Relaxed structures from a DFT study of a Si dangling bond (backed by three Si, a model of the Pb1 centre) near the interface of Si4O5N2 on Si(001)

They can include metastable forms and reference structures, such as a clean host or a free molecule. Learned potentials proposed many of the starting structures, and made any amorphous part.

A reaction's end (FH7N22O55Si154), relaxed in r2SCAN:
239
Lattice="11.5491 0 0 0 11.5491 0 -0.5436 -0.5228 28.8671" pbc="T T T"
O 10.921 7.295 0.111
O 0.404 11.335 0.315
O 3.308 11.282 0.342
Si 10.314 11.408 0.515
Si 9.287 3.836 0.572
Si 4.949 11.257 0.641
Si 2.163 3.553 0.707
O 5.296 6.063 0.651
Si 4.713 7.583 0.729
Si 5.172 3.31 0.829
Si 2.411 7.456 0.908
Si 9.49 7.447 0.993
Si 1.849 11.275 1.159
Si 9.566 1.785 1.817
O 5.832 8.147 1.772
Si 9.576 9.573 1.977
Si 5.471 1.478 2.13
Si 5.517 5.23 2.081
Si 1.768 5.515 2.101
Si 1.845 1.777 2.233
Si 9.401 5.517 2.227
Si 5.605 9.697 2.302
Si 1.82 9.307 2.355
Si 7.582 1.73 3.264
Si 11.363 1.852 3.418
Si 7.428 5.604 3.449
Si 7.661 9.679 3.432
Si 3.664 5.558 3.519
Si 11.393 5.554 3.482
Si 11.369 9.452 3.523
Si 3.696 1.717 3.643
Si 3.701 9.53 3.695
Si 7.516 7.62 4.725
Si 7.606 -0.041 4.845
Si 7.515 3.645 4.756
Si 11.352 7.508 4.837
Si 11.369 11.442 4.791
Si 3.714 3.681 4.927
Si 11.377 3.685 4.884
Si 3.715 7.509 4.879
Si 3.662 11.411 5.028
Si 9.496 -0.094 6.216
Si 1.757 3.679 6.245
Si 5.655 3.665 6.228
Si 9.423 3.686 6.192
Si 1.746 7.532 6.19
Si 9.414 7.536 6.165
Si 5.651 7.552 6.196
Si 1.688 11.426 6.243
Si 5.665 11.421 6.224
Si 1.717 9.473 7.537
Si 9.448 9.486 7.526
Si 1.738 1.771 7.61
Si 5.634 1.758 7.602
Si 9.464 1.791 7.603
Si 1.753 5.627 7.582
Si 5.658 5.622 7.561
Si 9.425 5.626 7.556
Si 5.626 9.48 7.559
Si 3.687 1.751 8.927
Si 3.705 5.632 8.921
Si 11.364 5.631 8.934
Si 3.654 9.496 8.874
Si 7.542 9.491 8.922
Si 11.367 9.487 8.91
Si -0.165 1.777 8.969
Si 7.539 1.753 8.96
Si 7.539 5.626 8.962
Si -0.166 -0.162 10.321
Si 3.664 -0.169 10.289
Si 7.527 -0.162 10.335
Si -0.164 3.696 10.302
Si 3.689 3.677 10.265
Si 7.524 3.679 10.286
Si -0.168 7.588 10.278
Si 3.665 7.597 10.258
Si 7.536 7.582 10.288
Si 9.443 3.643 11.621
Si 1.778 3.661 11.643
Si 5.599 3.686 11.636
Si 9.467 7.608 11.635
Si 5.586 7.662 11.616
Si 1.77 -0.17 11.694
Si 5.566 -0.16 11.67
Si 9.462 -0.154 11.69
Si 1.753 7.562 11.659
Si 9.482 5.613 12.845
Si 5.537 5.697 12.853
Si 5.563 1.759 13.022
Si 1.758 5.589 12.967
Si 1.749 1.757 13.065
Si 9.445 1.762 13.061
Si 1.807 9.464 13.085
Si 5.615 9.525 13.117
Si 9.451 9.496 13.081
Si 7.517 5.775 14.045
Si -0.213 5.437 14.251
Si 3.695 5.676 14.314
Si -0.183 1.711 14.445
Si 7.479 1.727 14.384
Si 3.675 1.815 14.442
Si -0.15 9.421 14.403
Si 3.714 9.462 14.534
Si 7.556 9.629 14.519
Si 7.324 3.859 15.29
Si -0.128 7.364 15.528
Si 7.523 7.552 15.591
Si -0.186 -0.235 15.813
Si 3.736 -0.097 15.823
Si -0.267 3.614 15.841
Si 3.609 3.81 15.752
Si 3.73 7.477 15.877
Si 7.617 -0.009 16.062
Si 9.061 3.858 16.752
Si 5.618 4.448 16.804
Si 9.48 7.086 16.769
Si 5.773 6.801 16.948
Si 1.681 6.877 16.927
Si 1.745 0.184 17.025
H 1.728 1.683 17.04
Si 1.7 4.372 17.068
Si 5.577 -0.036 17.321
N 9.275 5.431 17.409
Si 9.675 -0.033 17.475
O 8.298 2.766 17.794
O 1.361 7.842 18.229
O 5.357 10.116 18.222
N 5.645 1.348 18.447
O 6.033 3.96 18.356
N 9.761 7.637 18.412
O 10.236 1.125 18.532
O 6.267 6.978 18.51
O 9.463 10.242 18.464
Si 6.894 2.607 18.618
O 1.981 3.713 18.557
Si 9.687 6.009 18.941
Si 1.837 -0.047 19.357
Si 9.372 8.939 19.415
O 11.119 5.44 19.451
N 3.55 -0.1 19.629
O 3.404 8.67 19.571
Si 4.417 9.943 19.56
Si 1.795 8.378 19.682
Si 4.532 1.323 19.807
Si 7.123 7.065 19.884
Si 10.857 1.33 20.035
N 1.036 1.493 19.958
Si 1.916 3.042 20.035
N 7.786 8.668 20.013
N 1.17 9.994 20.04
O 7.391 2.33 20.126
N 8.472 5.925 20.121
N 3.474 2.528 20.587
O 1.343 7.106 20.68
O 7.546 -0.296 20.808
Si 0.432 5.704 20.804
O 10.357 9.025 20.758
O 5.4 9.706 20.824
O 10.586 -0.002 20.905
O 10.137 2.507 20.899
H 6.136 6.836 20.94
O 1.319 4.306 20.975
Si 7.006 9.749 21.068
Si 7.037 1.189 21.246
Si -0.12 10.197 21.16
N 5.357 1.16 21.364
Si 9.002 5.648 21.724
N 10.739 5.875 22.019
H 2.885 0.526 22.097
Si 3.866 1.615 22.088
O 8.614 4.163 22.233
Si 9.243 2.679 22.267
O 7.992 1.653 22.466
O 8.093 6.696 22.564
O 7.312 9.278 22.604
O 0.538 10.379 22.644
Si 7.228 7.826 23.316
O 5.638 7.431 23.366
O 10.162 2.465 23.57
O 3.926 2.042 23.666
H 1.48 5.148 23.652
Si 10.938 6.227 23.693
O 10.722 7.828 23.952
Si 0.993 10.907 24.126
H 7.043 4.4 24.303
N 0.873 5.611 24.317
O 3.209 8.044 24.317
O 2.511 -0.094 24.368
O 9.662 5.579 24.475
O 0.042 0.56 24.598
Si 4.715 7.506 24.69
Si 3.584 1.012 24.921
Si 10.478 1.674 24.937
N 7.826 7.762 24.921
N 7.087 4.962 25.142
N 0.853 9.484 25.079
Si 8.362 6.094 25.309
Si 10.86 8.766 25.271
O 4.926 0.242 25.394
O 4.574 6.024 25.366
O 9.781 9.943 25.426
Si 2.21 8.587 25.468
O 9.201 0.934 25.606
N 5.364 8.625 25.818
O 11.029 2.758 25.983
Si 1.325 5.49 25.973
Si 7.05 8.839 26.041
N 7.269 10.559 26.035
O 3.047 1.872 26.182
O 2.443 4.359 26.213
Si 5.715 5.142 26.158
O 1.81 7.125 26.277
Si 8.893 11.032 26.258
O 10.859 7.847 26.592
O 2.962 9.397 26.616
Si 5.926 -0.073 26.655
N 5.072 3.675 26.782
N -0.052 5.234 26.943
N 8.824 6.143 26.937
Si 3.382 3.259 26.989
Si 4.454 9.114 27.184
O 6.472 1.316 27.288
H 1.656 7.377 27.268
Si -0.416 3.598 27.351
O 6.268 6.044 27.397
Si 10.414 6.492 27.38
O 7.435 8.378 27.556
O 9.235 11.013 27.843
Si 6.054 2.761 27.935
N 5.087 10.557 27.878
Si 7.6 6.791 27.959
O 0.699 2.856 28.235
O 4.36 7.911 28.229
O 9.842 3.587 28.282
O 2.256 5.866 28.403
O 7.402 3.452 28.501
F 1.252 7.924 28.506
N 3.159 3.071 28.731
H 2.793 5.111 28.675

A reaction's end (FH7N22O55Si154), relaxed in r2SCAN:
239
Lattice="11.5491 0 0 0 11.5491 0 -0.5436 -0.5228 28.8671" pbc="T T T"
O 10.899 7.289 0.177
O 3.464 11.17 0.439
O 0.184 11.263 0.545
Si 9.285 3.833 0.576
O 5.157 6.013 0.59
Si 10.121 11.386 0.566
Si 2.209 3.599 0.671
Si 4.618 7.536 0.687
Si 5.086 11.2 0.675
Si 5.21 3.272 0.816
Si 1.836 11.425 0.864
Si 9.448 7.43 1.011
Si 2.317 7.656 1.119
Si 9.494 1.791 1.835
O 5.654 8.043 1.839
Si 5.474 5.221 2.038
Si 1.772 5.561 2.014
Si 9.482 9.541 2.006
Si 5.508 1.457 2.142
Si 1.843 1.809 2.163
Si 9.364 5.502 2.233
Si 1.809 9.56 2.325
Si 5.614 9.622 2.333
Si 7.568 1.735 3.306
Si 11.356 1.842 3.368
Si 7.383 5.593 3.432
Si 11.391 5.555 3.428
Si 3.641 5.559 3.493
Si 11.34 9.467 3.484
Si 7.629 9.614 3.486
Si 3.683 1.705 3.596
Si 3.688 9.572 3.694
Si 7.487 3.651 4.763
Si 11.377 3.682 4.835
Si 11.357 7.51 4.793
Si 7.495 7.577 4.753
Si 11.352 11.446 4.767
Si 7.582 -0.062 4.85
Si 3.683 3.67 4.892
Si 3.687 7.523 4.851
Si 3.649 11.437 5.033
Si 9.422 7.523 6.146
Si 9.485 -0.1 6.203
Si 1.737 3.674 6.224
Si 5.62 3.67 6.216
Si 9.422 3.693 6.163
Si 1.73 7.531 6.174
Si 5.617 7.549 6.192
Si 1.667 11.428 6.231
Si 5.648 11.428 6.23
Si 9.43 5.62 7.544
Si 1.705 9.473 7.524
Si 9.446 9.477 7.511
Si 1.722 1.771 7.6
Si 5.615 1.768 7.599
Si 9.457 1.794 7.58
Si 1.741 5.622 7.566
Si 5.628 5.621 7.556
Si 5.608 9.479 7.554
Si 3.67 1.751 8.922
Si 7.532 1.761 8.944
Si 3.685 5.628 8.919
Si 7.529 5.626 8.939
Si 11.36 5.626 8.929
Si 3.639 9.494 8.87
Si 7.535 9.488 8.906
Si 11.359 9.482 8.902
Si 11.37 1.777 8.959
Si -0.174 -0.164 10.311
Si 3.654 -0.171 10.284
Si 7.521 -0.161 10.317
Si -0.17 3.692 10.298
Si 3.677 3.674 10.264
Si 7.519 3.683 10.275
Si -0.173 7.585 10.272
Si 3.653 7.595 10.254
Si 7.529 7.579 10.274
Si 9.436 3.643 11.616
Si 1.77 3.656 11.644
Si 5.594 3.685 11.628
Si 9.461 7.604 11.625
Si 5.58 7.658 11.605
Si 1.761 -0.172 11.69
Si 5.562 -0.162 11.66
Si 9.454 -0.156 11.68
Si 1.745 7.559 11.658
Si 9.479 5.613 12.841
Si 5.535 5.695 12.847
Si 5.561 1.757 13.016
Si 1.754 5.587 12.966
Si 1.745 1.752 13.064
Si 9.442 1.759 13.055
Si 1.802 9.462 13.083
Si 5.613 9.522 13.109
Si 9.447 9.493 13.073
Si 7.514 5.774 14.042
Si -0.216 5.438 14.251
Si 3.693 5.673 14.311
Si -0.186 1.707 14.443
Si 7.478 1.723 14.382
Si 3.674 1.81 14.44
Si -0.155 9.42 14.4
Si 3.713 9.458 14.529
Si 7.554 9.624 14.514
Si 7.326 3.858 15.287
Si -0.127 7.363 15.529
Si 7.527 7.548 15.59
Si 3.611 3.807 15.749
Si -0.186 -0.238 15.814
Si 3.737 -0.103 15.821
Si -0.265 3.612 15.837
Si 3.732 7.473 15.875
Si 7.62 -0.016 16.06
Si 9.065 3.857 16.749
Si 5.622 4.444 16.803
Si 9.485 7.084 16.774
Si 5.778 6.797 16.949
Si 1.683 6.878 16.93
Si 1.748 0.171 17.029
H 1.73 1.67 17.045
Si 1.702 4.37 17.067
Si 5.581 -0.045 17.318
N 9.285 5.428 17.41
Si 9.68 -0.041 17.482
O 8.303 2.759 17.784
O 1.369 7.844 18.232
O 5.362 10.108 18.22
N 5.652 1.34 18.439
O 6.04 3.951 18.352
N 9.772 7.631 18.416
O 10.24 1.118 18.539
O 6.279 6.974 18.508
O 9.472 10.233 18.468
Si 6.902 2.598 18.613
O 1.983 3.704 18.552
Si 9.7 6.002 18.945
Si 1.845 -0.059 19.365
Si 9.384 8.932 19.424
O 11.132 5.436 19.454
N 3.56 -0.109 19.628
O 3.414 8.662 19.572
Si 4.428 9.933 19.562
Si 1.804 8.369 19.691
Si 4.541 1.315 19.801
Si 7.133 7.055 19.886
Si 10.867 1.32 20.042
N 1.045 1.482 19.958
Si 1.922 3.033 20.032
N 7.797 8.658 20.017
O 7.406 2.317 20.117
N 8.481 5.914 20.118
N 1.183 9.985 20.058
N 3.485 2.523 20.577
O 1.353 7.095 20.68
O 7.557 -0.306 20.806
Si 0.442 5.694 20.815
O 10.368 9.021 20.768
O 5.412 9.699 20.824
O 10.599 -0.009 20.913
O 10.15 2.499 20.905
H 6.141 6.824 20.936
O 1.32 4.286 20.974
Si 7.018 9.739 21.074
Si 7.05 1.18 21.241
Si -0.107 10.191 21.181
N 5.37 1.157 21.356
Si 9.01 5.64 21.725
N 10.742 5.861 22.021
H 2.899 0.534 22.106
Si 3.883 1.62 22.081
O 8.615 4.153 22.226
Si 9.25 2.672 22.268
O 8.002 1.643 22.463
O 8.106 6.698 22.552
O 7.331 9.274 22.608
O 0.539 10.38 22.67
Si 7.245 7.819 23.32
O 5.659 7.431 23.366
O 10.168 2.461 23.576
O 3.957 2.057 23.657
Si 10.958 6.155 23.708
H 1.118 4.586 23.767
O 10.829 7.743 24.058
Si 1.008 10.897 24.159
H 7.079 4.396 24.321
N 0.841 5.409 24.287
O 3.258 8.135 24.31
O 2.517 -0.059 24.381
O 9.644 5.537 24.453
O 0.063 0.57 24.624
Si 4.718 7.518 24.679
Si 3.6 1.038 24.91
Si 10.481 1.67 24.946
N 7.851 7.748 24.923
N 0.887 9.493 25.121
N 7.114 4.955 25.162
Si 8.393 6.085 25.325
Si 10.916 8.753 25.335
O 4.92 0.254 25.42
O 4.598 6.029 25.357
O 9.809 9.924 25.441
Si 2.211 8.51 25.515
O 9.214 0.919 25.616
N 5.386 8.604 25.834
Si 1.345 5.531 25.935
O 11.007 2.771 25.999
Si 7.068 8.824 26.037
N 7.281 10.544 25.997
O 1.817 7.058 26.099
O 3.043 1.917 26.163
Si 5.733 5.151 26.152
Si 8.901 11.009 26.253
O 2.471 4.445 26.368
Si 5.953 -0.093 26.646
O 2.969 9.38 26.649
O 10.871 7.904 26.698
N 5.101 3.672 26.776
Si 3.415 3.292 27.01
N 0.017 5.251 27.017
N 8.882 6.142 26.951
Si 4.464 9.093 27.184
O 6.497 1.298 27.281
Si -0.397 3.624 27.359
O 6.292 6.038 27.404
Si 10.474 6.517 27.44
H 2.155 0.086 27.499
O 7.47 8.375 27.552
H 0.96 1.038 27.837
O 1.263 0.104 27.874
Si 6.09 2.752 27.91
Si 7.631 6.785 27.946
N 5.144 10.523 27.881
O 9.167 11.011 27.856
O 0.737 2.8 28.191
O 4.361 7.888 28.239
O 7.448 3.451 28.441
O 9.918 3.581 28.366
F 1.242 7.43 28.492
N 3.196 2.99 28.724

A reaction's end (FH7N22O55Si154), relaxed in r2SCAN:
239
Lattice="11.5491 0 0 0 11.5491 0 -0.5436 -0.5228 28.8671" pbc="T T T"
O 10.885 7.303 0.151
O 3.453 11.308 0.455
Si 2.223 3.507 0.643
Si 9.279 3.845 0.578
O 5.208 6.008 0.605
Si 10.039 11.452 0.631
Si 4.664 7.523 0.707
Si 5.058 11.231 0.669
O 0.076 0.013 0.841
Si 5.229 3.264 0.825
Si 1.779 11.26 0.859
Si 9.44 7.436 1.009
Si 2.378 7.598 1.22
O 5.709 8.073 1.817
Si 9.417 1.835 1.878
Si 1.772 5.484 2.001
Si 9.458 9.545 2.012
Si 1.842 1.719 2.118
Si 5.491 5.206 2.057
Si 5.513 1.458 2.162
Si 9.367 5.512 2.234
Si 5.604 9.65 2.323
Si 1.802 9.5 2.4
Si 11.353 1.843 3.338
Si 7.535 1.769 3.352
Si 11.394 5.549 3.429
Si 7.391 5.602 3.449
Si 3.641 5.556 3.492
Si 11.307 9.454 3.507
Si 7.612 9.629 3.499
Si 3.663 1.709 3.58
Si 3.705 9.574 3.721
Si 7.477 3.672 4.798
Si 11.373 3.667 4.829
Si 11.346 7.497 4.806
Si 7.486 7.588 4.763
Si 11.344 11.458 4.759
Si 7.579 -0.05 4.867
Si 3.674 3.665 4.891
Si 3.686 7.517 4.863
Si 3.649 11.454 5.038
Si 9.487 -0.1 6.209
Si 1.729 3.673 6.223
Si 5.603 3.679 6.231
Si 9.425 3.694 6.172
Si 1.725 7.527 6.181
Si 5.613 7.545 6.206
Si 9.413 7.518 6.158
Si 1.66 11.427 6.226
Si 5.644 11.431 6.242
Si 1.701 9.473 7.525
Si 9.444 9.476 7.516
Si 1.718 1.769 7.599
Si 5.611 1.771 7.608
Si 9.456 1.793 7.587
Si 1.735 5.618 7.571
Si 5.618 5.622 7.574
Si 9.424 5.617 7.555
Si 5.602 9.479 7.562
Si 3.664 1.748 8.926
Si 7.53 1.759 8.949
Si 3.675 5.627 8.931
Si 7.524 5.62 8.949
Si 11.356 5.624 8.936
Si 3.633 9.491 8.875
Si 7.532 9.484 8.91
Si 11.357 9.479 8.906
Si 11.369 1.774 8.964
Si -0.175 -0.167 10.315
Si 3.65 -0.173 10.287
Si 7.518 -0.165 10.321
Si -0.172 3.689 10.303
Si 3.672 3.67 10.27
Si 7.516 3.678 10.284
Si -0.175 7.582 10.277
Si 3.646 7.593 10.261
Si 7.525 7.575 10.279
Si 9.434 3.638 11.621
Si 5.59 3.678 11.633
Si 9.458 7.599 11.629
Si 5.576 7.653 11.609
Si 1.759 -0.177 11.694
Si 5.558 -0.167 11.663
Si 9.452 -0.162 11.683
Si 1.766 3.651 11.65
Si 1.741 7.555 11.665
Si 9.477 5.607 12.845
Si 5.532 5.69 12.85
Si 5.558 1.75 13.02
Si 1.752 5.582 12.971
Si 1.743 1.746 13.069
Si 9.44 1.753 13.059
Si 1.799 9.457 13.088
Si 5.61 9.516 13.112
Si 9.444 9.487 13.076
Si 7.511 5.767 14.045
Si -0.218 5.43 14.254
Si 3.691 5.665 14.315
Si -0.188 1.699 14.447
Si 7.476 1.715 14.384
Si 3.672 1.802 14.444
Si -0.157 9.412 14.403
Si 3.711 9.45 14.533
Si 7.551 9.616 14.516
Si 7.323 3.849 15.288
Si -0.128 7.356 15.531
Si 7.524 7.541 15.594
Si -0.188 -0.247 15.816
Si 3.735 -0.112 15.825
Si -0.266 3.603 15.84
Si 3.61 3.798 15.753
Si 3.731 7.465 15.88
Si 7.619 -0.025 16.061
Si 9.063 3.846 16.747
Si 5.621 4.434 16.806
Si 9.483 7.075 16.774
Si 1.681 6.869 16.932
Si 1.745 0.161 17.032
Si 5.776 6.787 16.952
H 1.728 1.659 17.051
Si 1.701 4.36 17.071
Si 5.581 -0.056 17.318
N 9.281 5.418 17.407
Si 9.678 -0.053 17.481
O 8.302 2.75 17.785
O 1.365 7.835 18.234
O 5.366 10.096 18.221
N 5.651 1.329 18.438
O 6.039 3.941 18.355
N 9.774 7.617 18.418
O 10.24 1.108 18.536
O 6.276 6.958 18.513
O 9.473 10.22 18.469
Si 6.901 2.586 18.613
O 1.984 3.693 18.556
Si 9.7 5.987 18.941
Si 1.845 -0.072 19.366
O 11.134 5.418 19.447
Si 9.386 8.919 19.424
N 3.561 -0.123 19.625
O 3.414 8.649 19.572
Si 4.429 9.921 19.562
Si 1.805 8.359 19.691
Si 4.542 1.302 19.8
Si 7.136 7.037 19.886
Si 10.867 1.309 20.038
N 1.045 1.47 19.959
Si 1.926 3.019 20.034
N 7.799 8.64 20.017
O 7.405 2.303 20.117
N 8.483 5.892 20.118
N 1.185 9.974 20.064
N 3.486 2.506 20.581
O 1.355 7.081 20.68
O 7.56 -0.323 20.804
Si 0.446 5.68 20.803
O 10.369 9.008 20.769
O 5.413 9.681 20.824
O 10.594 -0.022 20.906
O 10.151 2.486 20.904
H 6.151 6.805 20.943
O 1.33 4.279 20.977
Si 7.02 9.723 21.071
Si 7.051 1.163 21.238
Si -0.109 10.182 21.182
N 5.37 1.135 21.352
Si 9.017 5.614 21.72
N 10.75 5.845 22.014
H 2.898 0.505 22.097
Si 3.884 1.589 22.083
O 8.633 4.132 22.241
Si 9.258 2.644 22.274
O 7.999 1.627 22.462
O 8.123 6.673 22.558
O 7.337 9.255 22.606
O 0.528 10.381 22.673
Si 7.261 7.8 23.316
O 5.676 7.401 23.36
O 10.177 2.403 23.573
O 3.962 2.018 23.657
H 1.365 4.87 23.651
Si 10.952 6.163 23.694
O 10.775 7.756 24.01
Si 1.014 10.88 24.163
H 7.087 4.365 24.311
N 0.86 5.47 24.29
O 3.256 8.036 24.286
O 2.528 -0.098 24.371
O 9.672 5.523 24.471
O 0.074 0.539 24.669
Si 4.741 7.474 24.676
Si 3.598 1.007 24.923
N 7.863 7.729 24.919
Si 10.489 1.648 24.965
N 7.12 4.93 25.148
N 0.896 9.436 25.084
O 4.606 5.985 25.344
Si 8.393 6.061 25.315
Si 10.906 8.733 25.307
O 4.925 0.23 25.429
Si 2.239 8.489 25.471
O 9.819 9.908 25.469
O 9.224 0.899 25.642
N 5.397 8.569 25.828
Si 1.346 5.488 25.933
O 10.976 2.792 25.988
Si 7.078 8.805 26.034
N 7.291 10.525 26.015
O 3.041 1.916 26.14
Si 5.742 5.111 26.146
O 1.876 7.035 26.206
Si 8.911 10.994 26.287
O 2.49 4.435 26.361
O 10.898 7.842 26.649
O 3 9.342 26.594
Si 5.954 -0.113 26.658
N 5.11 3.642 26.774
N 8.865 6.111 26.944
Si 3.419 3.256 27.009
N 0.026 5.24 27.016
Si 4.477 9.073 27.18
O 6.503 1.273 27.299
Si -0.381 3.593 27.371
O 6.283 6.022 27.389
Si 10.446 6.481 27.422
O 7.471 8.349 27.549
H 1.653 7.292 27.617
Si 6.104 2.738 27.914
Si 7.62 6.76 27.947
N 5.152 10.491 27.888
O 9.2 10.982 27.884
O 0.78 2.812 28.156
O 4.304 7.859 28.227
F 0.968 10.029 28.197
O 7.47 3.456 28.404
O 9.948 3.575 28.4
H 1.084 8.593 28.395
O 1.278 7.604 28.512
N 3.225 2.981 28.725

A reaction's end (FH7N22O55Si154), relaxed in r2SCAN:
239
Lattice="11.5491 0 0 0 11.5491 0 -0.5436 -0.5228 28.8671" pbc="T T T"
O 10.883 7.282 0.17
O 3.322 11.336 0.38
Si 9.289 3.844 0.572
O 5.183 6.022 0.604
Si 4.965 11.244 0.637
Si 10.19 11.447 0.582
O 0.267 11.512 0.623
Si 2.209 3.562 0.663
Si 4.618 7.535 0.689
Si 5.206 3.281 0.829
Si 9.444 7.438 1.011
Si 2.317 7.617 1.11
Si 1.835 11.382 1.171
O 5.675 8.092 1.796
Si 9.491 1.818 1.852
Si 1.787 5.53 2.033
Si 9.514 9.565 1.989
Si 5.489 1.46 2.145
Si 5.484 5.226 2.051
Si 9.372 5.512 2.236
Si 1.86 1.856 2.267
Si 5.566 9.665 2.294
Si 1.811 9.45 2.438
Si 7.557 1.744 3.307
Si 11.342 1.867 3.407
Si 7.392 5.604 3.438
Si 11.397 5.557 3.437
Si 7.615 9.655 3.439
Si 3.654 5.566 3.509
Si 11.315 9.462 3.534
Si 3.713 1.739 3.655
Si 3.714 9.568 3.748
Si 7.494 7.607 4.731
Si 7.582 -0.053 4.849
Si 7.486 3.663 4.771
Si 11.349 7.498 4.822
Si 11.353 11.46 4.79
Si 3.706 3.7 4.934
Si 11.37 3.701 4.867
Si 3.702 7.514 4.883
Si 3.658 11.45 5.063
Si 9.48 -0.096 6.213
Si 1.742 3.683 6.241
Si 5.639 3.685 6.247
Si 9.414 3.703 6.182
Si 1.733 7.533 6.19
Si 9.407 7.53 6.154
Si 5.637 7.554 6.205
Si 1.67 11.433 6.249
Si 5.661 11.432 6.247
Si 1.709 9.475 7.537
Si 9.446 9.481 7.52
Si 1.726 1.778 7.614
Si 5.625 1.772 7.614
Si 9.455 1.798 7.59
Si 1.744 5.628 7.584
Si 5.646 5.633 7.579
Si 9.419 5.63 7.557
Si 5.617 9.482 7.567
Si 3.676 1.753 8.931
Si 3.692 5.634 8.93
Si 11.357 5.631 8.936
Si 3.645 9.495 8.878
Si 7.54 9.489 8.92
Si 11.36 9.484 8.91
Si 7.537 1.762 8.96
Si 11.37 1.779 8.967
Si 7.536 5.631 8.966
Si -0.171 -0.163 10.318
Si 3.659 -0.17 10.29
Si 7.526 -0.161 10.329
Si -0.17 3.695 10.303
Si 3.683 3.676 10.27
Si 7.524 3.682 10.29
Si -0.171 7.587 10.28
Si 3.658 7.597 10.263
Si 7.535 7.584 10.292
Si 9.441 3.641 11.625
Si 1.773 3.656 11.646
Si 5.598 3.683 11.636
Si 9.467 7.605 11.637
Si 5.584 7.659 11.615
Si 1.766 -0.174 11.693
Si 5.565 -0.164 11.667
Si 9.459 -0.158 11.688
Si 1.748 7.558 11.663
Si 9.484 5.611 12.848
Si 5.539 5.694 12.851
Si 5.565 1.754 13.02
Si 1.758 5.585 12.969
Si 1.75 1.751 13.066
Si 9.447 1.756 13.062
Si 1.807 9.46 13.085
Si 5.617 9.521 13.116
Si 9.453 9.492 13.081
Si 7.517 5.77 14.046
Si -0.211 5.431 14.253
Si 3.698 5.668 14.312
Si -0.18 1.701 14.445
Si 7.482 1.718 14.385
Si 3.679 1.804 14.441
Si -0.148 9.415 14.403
Si 3.716 9.453 14.532
Si 7.558 9.62 14.518
Si 7.328 3.852 15.287
Si -0.12 7.357 15.527
Si 7.529 7.544 15.593
Si 3.616 3.8 15.747
Si -0.18 -0.245 15.813
Si 3.744 -0.109 15.822
Si -0.261 3.604 15.838
Si 3.737 7.466 15.876
Si 7.625 -0.022 16.06
Si 9.069 3.849 16.746
Si 5.625 4.436 16.805
Si 9.49 7.077 16.77
Si 5.781 6.789 16.95
Si 1.688 6.866 16.926
Si 1.754 0.169 17.024
H 1.735 1.667 17.036
Si 1.707 4.359 17.064
Si 5.587 -0.056 17.319
N 9.291 5.421 17.401
Si 9.684 -0.048 17.476
O 8.306 2.754 17.783
O 1.376 7.828 18.227
O 5.371 10.096 18.22
N 5.657 1.33 18.437
O 6.042 3.942 18.352
N 9.778 7.622 18.411
O 10.245 1.118 18.523
O 1.995 3.69 18.546
O 6.279 6.963 18.509
O 9.473 10.225 18.462
Si 6.905 2.589 18.612
Si 9.709 5.991 18.936
Si 1.852 -0.07 19.355
O 11.144 5.425 19.44
Si 9.387 8.921 19.417
N 3.566 -0.123 19.625
O 3.419 8.648 19.571
Si 4.434 9.919 19.563
Si 1.809 8.355 19.685
Si 4.547 1.301 19.799
N 1.05 1.47 19.95
Si 7.141 7.038 19.883
Si 10.871 1.315 20.027
Si 1.932 3.019 20.025
N 7.802 8.642 20.013
N 1.185 9.973 20.035
O 7.411 2.304 20.115
N 8.487 5.893 20.107
N 3.492 2.508 20.573
O 1.356 7.082 20.676
O 7.561 -0.321 20.797
Si 0.451 5.676 20.806
O 10.373 9.009 20.758
O 5.419 9.681 20.825
O 10.589 -0.023 20.88
O 10.157 2.488 20.901
H 6.156 6.802 20.938
O 1.33 4.271 20.964
Si 7.026 9.725 21.071
Si 7.056 1.165 21.236
Si -0.105 10.187 21.153
N 5.375 1.14 21.352
Si 9.019 5.614 21.71
N 10.747 5.825 22.006
H 2.903 0.52 22.096
Si 3.889 1.603 22.079
O 8.617 4.132 22.222
Si 9.258 2.652 22.267
O 8.009 1.623 22.459
O 8.145 6.692 22.54
O 7.35 9.265 22.606
O 0.554 10.406 22.627
O 5.709 7.389 23.347
Si 7.287 7.806 23.314
O 10.178 2.429 23.572
O 3.964 2.038 23.652
Si 10.954 6.108 23.695
H 1.048 4.486 23.765
O 10.823 7.699 24.031
Si 1.022 10.889 24.123
O 3.315 8.09 24.213
H 7.09 4.374 24.329
N 0.831 5.342 24.26
O 2.53 -0.079 24.368
O 9.64 5.502 24.448
O 0.068 0.537 24.625
Si 4.762 7.479 24.648
Si 3.603 1.025 24.914
Si 10.495 1.646 24.949
N 7.873 7.736 24.923
N 0.907 9.435 25.012
N 7.12 4.936 25.169
O 4.613 6.007 25.346
Si 8.402 6.061 25.331
Si 10.924 8.722 25.297
O 4.937 0.244 25.409
Si 2.225 8.439 25.363
O 9.829 9.904 25.429
O 9.225 0.896 25.62
N 5.4 8.584 25.81
Si 1.335 5.484 25.908
O 11.017 2.754 25.989
O 1.811 7.022 25.984
Si 7.084 8.809 26.037
N 7.296 10.531 26.041
O 3.053 1.915 26.149
Si 5.739 5.126 26.157
Si 8.932 10.987 26.266
O 2.48 4.434 26.367
O 2.975 9.319 26.538
Si 5.943 -0.104 26.653
O 10.875 7.875 26.663
N 5.102 3.656 26.786
Si 3.409 3.269 27.012
N 0.009 5.222 26.989
N 8.888 6.13 26.955
Si 4.468 9.06 27.153
O 6.482 1.274 27.317
H 1.82 9.882 27.28
Si -0.388 3.593 27.359
O 6.291 6.027 27.402
Si 10.492 6.494 27.437
O 7.459 8.357 27.557
F 0.942 9.99 27.686
Si 6.084 2.743 27.926
Si 7.633 6.767 27.947
N 5.075 10.511 27.864
O 9.261 10.979 27.861
O 0.737 2.817 28.211
O 4.305 7.868 28.209
H 0.952 8.277 28.243
O 9.904 3.567 28.344
O 7.441 3.447 28.451
O 1.227 7.375 28.456
N 3.201 2.992 28.732
